Relaxed crystal structures

Eu2As2O7 (C2/m), relaxed in r2SCAN:
{"group": "C2/m", "cell": {"a": 7.403, "b": 9.688, "c": 4.997, "beta": 101.13}, "sites": [["Eu", "4g", 0, 0.3025, 0], ["As", "4i", 0.2228, 0, 0.414], ["O", "2c", 0, 0, 0.5], ["O", "4i", 0.375, 0, 0.7109], ["O", "8j", 0.2381, 0.1446, 0.2305]]}

Eu3(AsO4)2 (R-3m), relaxed in r2SCAN:
{"group": "R-3m", "cell": {"a": 5.58, "c": 20.018}, "sites": [["Eu", "3a", 0, 0, 0], ["Eu", "6c", 0, 0, 0.2024], ["As", "6c", 0, 0, 0.4061], ["O", "6c", 0, 0, 0.3222], ["O", "18h", 0.1653, 0.8347, 0.5655]]}

Eu3As2O6 (R-3m), relaxed in r2SCAN:
{"group": "R-3m", "cell": {"a": 5.575, "c": 18.751}, "sites": [["Eu", "3a", 0, 0, 0], ["Eu", "6c", 0, 0, 0.2019], ["As", "6c", 0, 0, 0.3898], ["O", "18h", 0.163, 0.837, 0.5687]]}

EuAs2O4 (Aea2), relaxed in r2SCAN:
{"group": "Aea2", "cell": {"a": 5.705, "b": 14.858, "c": 5.271}, "sites": [["Eu", "4a", 0, 0, 0], ["As", "8b", 0.4376, 0.1672, 0.0612], ["O", "8b", 0.2877, 0.1146, 0.7852], ["O", "8b", 0.6387, 0.0859, 0.1136]]}

EuAs2O4 (C2/m), relaxed in r2SCAN:
{"group": "C2/m", "cell": {"a": 7.583, "b": 14.293, "c": 4.863, "beta": 96.81}, "sites": [["Eu", "4g", 0, 0.2465, 0], ["As", "8j", 0.2243, 0.3914, 0.4911], ["O", "4h", 0, 0.34, 0.5], ["O", "4i", 0.3469, 0, 0.6759], ["O", "8j", 0.2348, 0.1707, 0.7958]]}
